Relaxed structures from a DFT study of a free-standing 0.43 nm diameter [010] nanowire of NiSi (Pnma); 4 atoms per repeat

They can include metastable forms, forms that only their symmetry keeps from distorting, and reference structures, such as a clean host or a free molecule. Many lattices were held, and may come from another functional.

A wire (2 Ni and 2 Si atoms), relaxed in PBEsol:
4
Lattice="3.3378 0 0 0 14.4 0 0 -7.2 12.4708" pbc="T F F"
Ni 0.834 3.797 5.384
Si 2.503 5.155 5.682
Si 0.834 2.045 6.789
Ni 2.503 3.403 7.087

A wire (2 Ni and 2 Si atoms), relaxed in r2SCAN:
4
Lattice="3.3378 0 0 0 14.4 0 0 -7.2 12.4708" pbc="T F F"
Ni 0.834 3.8 5.39
Si 2.503 5.147 5.682
Si 0.834 2.053 6.789
Ni 2.503 3.4 7.081
